Relaxed surfaces of SrTeO4 (Pbcn)

Miller indices refer to the conventional cell with roughly a = 5.6 Å, b = 13.2 Å, c = 5.0 Å. A slab's termination, or an adsorbate's site, needn't be the most stable one. Unless it was free, the lattice is the bulk crystal's, which may come from another functional.

A (101) slab (32 O, 8 Sr and 8 Te atoms), relaxed in r2SCAN with the first 24 atoms held:
48
Lattice="7.5274 0 0 0 13.1504 0 0 0 23.5036" pbc="T T F"
O 0.058 2.192 10.191
O 7.275 12.594 10.311
O 0.356 8.768 10.458
O 0.269 6.019 10.78
Te 1.647 7.493 10.816
Sr 5.411 8.763 10.816
Sr 1.647 10.962 10.816
Te 5.411 12.233 10.816
O 3.025 6.019 10.853
O 2.938 8.768 11.174
O 3.547 12.594 11.321
O 3.237 2.192 11.442
O 5.905 10.958 12.062
O 5.595 0.556 12.182
O 6.203 4.383 12.329
Te 3.731 0.918 12.687
Sr 7.495 2.188 12.687
Sr 3.731 4.387 12.687
Te 7.495 5.657 12.687
O 1.345 7.132 12.724
O 6.117 7.132 12.651
O 1.258 4.383 13.045
O 1.867 0.556 13.192
O 1.557 10.958 13.313
O 6.461 2.187 7.717
O 1.194 0.417 8.273
O 1.977 4.397 8.371
O 4.719 6.483 8.359
Te 7.104 0.971 8.932
O 1.993 7.1 8.932
Sr 3.091 2.027 9.046
Sr 6.802 4.409 8.983
Te 3.288 5.55 9.002
O 5.237 0.52 9.403
O 4.37 4.1 9.538
O 4.86 10.933 9.644
O 4.282 2.217 13.859
O 4.772 9.05 13.966
O 3.905 12.631 14.101
Te 5.854 7.6 14.501
Sr 2.34 8.742 14.521
Sr 6.051 11.123 14.457
O 7.149 6.05 14.571
Te 2.038 12.179 14.571
O 4.423 6.668 15.144
O 7.165 8.753 15.132
O 0.421 12.733 15.231
O 2.681 10.963 15.787

A (101) slab with OH added as an adsorbate (1 H, 33 O, 8 Sr and 8 Te atoms, net moment 1 μB), relaxed in r2SCAN with the first 27 atoms held:
50
Lattice="7.5274 0 0 0 13.1504 0 0 0 23.5036" pbc="T T F"
O 6.461 2.187 6.467
O 1.194 0.417 7.023
O 1.977 4.397 7.121
O 4.719 6.483 7.109
Te 7.104 0.971 7.682
Sr 6.802 4.409 7.733
O 1.993 7.1 7.682
Sr 3.091 2.027 7.796
Te 3.288 5.55 7.752
O 5.237 0.52 8.153
O 4.37 4.1 8.288
O 4.86 10.933 8.394
O 0.058 2.192 8.941
O 7.275 12.594 9.061
O 0.356 8.768 9.208
O 0.269 6.019 9.53
O 3.025 6.019 9.603
Te 1.647 7.493 9.566
Sr 5.411 8.763 9.566
Sr 1.647 10.962 9.566
Te 5.411 12.233 9.566
O 2.938 8.768 9.924
O 3.547 12.594 10.071
O 3.237 2.192 10.192
O 5.905 10.958 10.812
O 5.595 0.556 10.932
O 6.203 4.383 11.079
Sr 7.469 2.204 11.389
Sr 3.752 4.409 11.436
O 6.165 7.156 11.385
Te 3.735 0.944 11.471
Te 7.495 5.661 11.451
O 1.379 7.104 11.48
O 1.254 4.359 11.753
O 1.573 10.841 11.917
O 1.849 0.587 11.99
O 4.294 2.228 12.647
O 3.855 12.602 12.825
O 4.555 8.793 12.91
O 4.266 6.438 13.234
Sr 2.108 8.732 13.22
Sr 5.917 11.072 13.21
Te 1.96 12.105 13.195
Te 5.892 7.52 13.33
O 7.139 5.994 13.359
O 7.162 8.864 13.465
O 0.298 12.576 13.815
O 2.594 10.934 14.454
O 5.746 7.478 15.257
H 5.109 6.793 15.495

A (101) slab with OH added as an adsorbate (1 H, 33 O, 8 Sr and 8 Te atoms, net moment 1 μB), relaxed in r2SCAN with the first 27 atoms held:
50
Lattice="7.5274 0 0 0 13.1504 0 0 0 23.5036" pbc="T T F"
O 6.461 2.187 6.467
O 1.194 0.417 7.023
O 1.977 4.397 7.121
O 4.719 6.483 7.109
Te 7.104 0.971 7.682
Sr 6.802 4.409 7.733
O 1.993 7.1 7.682
Sr 3.091 2.027 7.796
Te 3.288 5.55 7.752
O 5.237 0.52 8.153
O 4.37 4.1 8.288
O 4.86 10.933 8.394
O 0.058 2.192 8.941
O 7.275 12.594 9.061
O 0.356 8.768 9.208
O 0.269 6.019 9.53
O 3.025 6.019 9.603
Te 1.647 7.493 9.566
Sr 5.411 8.763 9.566
Sr 1.647 10.962 9.566
Te 5.411 12.233 9.566
O 2.938 8.768 9.924
O 3.547 12.594 10.071
O 3.237 2.192 10.192
O 5.905 10.958 10.812
O 5.595 0.556 10.932
O 6.203 4.383 11.079
O 6.095 7.113 11.286
Sr 7.459 2.181 11.392
Te 7.506 5.636 11.447
Te 3.722 0.92 11.458
Sr 3.762 4.383 11.516
O 1.342 7.125 11.478
O 1.273 4.353 11.752
O 1.806 0.585 11.91
O 1.748 10.859 12.133
O 4.222 2.194 12.683
O 4.585 8.925 12.656
O 3.836 12.601 12.78
Te 5.721 7.515 13.135
Sr 2.189 8.585 13.249
Sr 5.775 11.047 13.205
O 7.105 6.038 13.29
Te 1.905 12.348 13.343
O 4.326 6.439 13.64
O 0.117 12.467 13.678
O 6.969 8.68 13.854
O 2.516 10.816 14.333
H 3.132 0.918 14.509
O 2.321 0.444 14.753

A (101) slab (32 O, 8 Sr and 8 Te atoms), relaxed in r2SCAN with the first 27 atoms held:
48
Lattice="7.5274 0 0 0 13.1504 0 0 0 23.5036" pbc="T T F"
O 6.461 2.187 6.467
O 1.194 0.417 7.023
O 1.977 4.397 7.121
O 4.719 6.483 7.109
Te 7.104 0.971 7.682
Sr 6.802 4.409 7.733
O 1.993 7.1 7.682
Sr 3.091 2.027 7.796
Te 3.288 5.55 7.752
O 5.237 0.52 8.153
O 4.37 4.1 8.288
O 4.86 10.933 8.394
O 0.058 2.192 8.941
O 7.275 12.594 9.061
O 0.356 8.768 9.208
O 0.269 6.019 9.53
O 3.025 6.019 9.603
Te 1.647 7.493 9.566
Sr 5.411 8.763 9.566
Sr 1.647 10.962 9.566
Te 5.411 12.233 9.566
O 2.938 8.768 9.924
O 3.547 12.594 10.071
O 3.237 2.192 10.192
O 5.905 10.958 10.812
O 5.595 0.556 10.932
O 6.203 4.383 11.079
O 6.1 7.112 11.287
Sr 7.497 2.179 11.377
Te 3.721 0.926 11.468
Sr 3.767 4.38 11.48
Te 7.508 5.64 11.451
O 1.351 7.122 11.485
O 1.271 4.349 11.757
O 1.558 10.752 11.941
O 1.844 0.512 11.963
O 4.685 9.005 12.608
O 4.253 2.206 12.661
O 3.871 12.582 12.825
Te 5.77 7.569 13.134
Sr 5.929 11.068 13.212
Te 2.003 12.022 13.199
O 7.098 6.049 13.296
Sr 2.303 8.623 13.254
O 4.336 6.577 13.696
O 7.036 8.713 13.854
O 0.38 12.514 13.884
O 2.688 10.841 14.427

A (101) slab (32 O, 8 Sr and 8 Te atoms), relaxed in HSE06+D4 with the first 27 atoms held:
48
Lattice="7.5274 0 0 0 13.1504 0 0 0 23.5036" pbc="T T F"
O 6.461 2.187 6.467
O 1.194 0.417 7.023
O 1.977 4.397 7.121
O 4.719 6.483 7.109
Te 7.104 0.971 7.682
Sr 6.802 4.409 7.733
O 1.993 7.1 7.682
Sr 3.091 2.027 7.796
Te 3.288 5.55 7.752
O 5.237 0.52 8.153
O 4.37 4.1 8.288
O 4.86 10.933 8.394
O 0.058 2.192 8.941
O 7.275 12.594 9.061
O 0.356 8.768 9.208
O 0.269 6.019 9.53
O 3.025 6.019 9.603
Te 1.647 7.493 9.566
Sr 5.411 8.763 9.566
Sr 1.647 10.962 9.566
Te 5.411 12.233 9.566
O 2.938 8.768 9.924
O 3.547 12.594 10.071
O 3.237 2.192 10.192
O 5.905 10.958 10.812
O 5.595 0.556 10.932
O 6.203 4.383 11.079
O 6.107 7.105 11.26
Sr 7.504 2.185 11.362
Te 7.505 5.64 11.429
Te 3.722 0.919 11.451
Sr 3.764 4.353 11.453
O 1.341 7.121 11.463
O 1.266 4.357 11.724
O 1.858 0.506 11.937
O 1.581 10.762 11.906
O 4.709 9.004 12.55
O 4.232 2.195 12.643
O 3.863 12.588 12.798
Te 5.784 7.576 13.09
Sr 2.341 8.639 13.19
Sr 5.927 11.066 13.192
Te 2.011 12.026 13.156
O 7.095 6.061 13.254
O 4.358 6.614 13.681
O 7.031 8.714 13.816
O 0.394 12.511 13.832
O 2.691 10.847 14.376

A (101) slab with OH added as an adsorbate (1 H, 33 O, 8 Sr and 8 Te atoms, net moment 1 μB), relaxed in HSE06+D4 with the first 27 atoms held:
50
Lattice="7.5274 0 0 0 13.1504 0 0 0 23.5036" pbc="T T F"
O 6.461 2.187 6.467
O 1.194 0.417 7.023
O 1.977 4.397 7.121
O 4.719 6.483 7.109
Te 7.104 0.971 7.682
Sr 6.802 4.409 7.733
O 1.993 7.1 7.682
Sr 3.091 2.027 7.796
Te 3.288 5.55 7.752
O 5.237 0.52 8.153
O 4.37 4.1 8.288
O 4.86 10.933 8.394
O 0.058 2.192 8.941
O 7.275 12.594 9.061
O 0.356 8.768 9.208
O 0.269 6.019 9.53
O 3.025 6.019 9.603
Te 1.647 7.493 9.566
Sr 5.411 8.763 9.566
Sr 1.647 10.962 9.566
Te 5.411 12.233 9.566
O 2.938 8.768 9.924
O 3.547 12.594 10.071
O 3.237 2.192 10.192
O 5.905 10.958 10.812
O 5.595 0.556 10.932
O 6.203 4.383 11.079
Sr 7.471 2.21 11.378
Sr 3.75 4.371 11.395
Te 7.493 5.661 11.43
O 6.171 7.152 11.361
Te 3.738 0.936 11.454
O 1.371 7.102 11.459
O 1.247 4.366 11.722
O 1.594 10.859 11.881
O 1.858 0.593 11.962
O 4.277 2.216 12.629
O 3.835 12.609 12.795
O 4.545 8.741 12.909
Te 1.947 12.125 13.149
O 4.356 6.307 13.224
Sr 2.107 8.778 13.164
Sr 5.889 11.051 13.191
O 7.148 6.013 13.317
Te 5.913 7.535 13.286
O 7.173 8.874 13.41
O 0.282 12.584 13.738
O 2.563 10.969 14.417
O 5.772 7.478 15.202
H 5.207 6.741 15.456
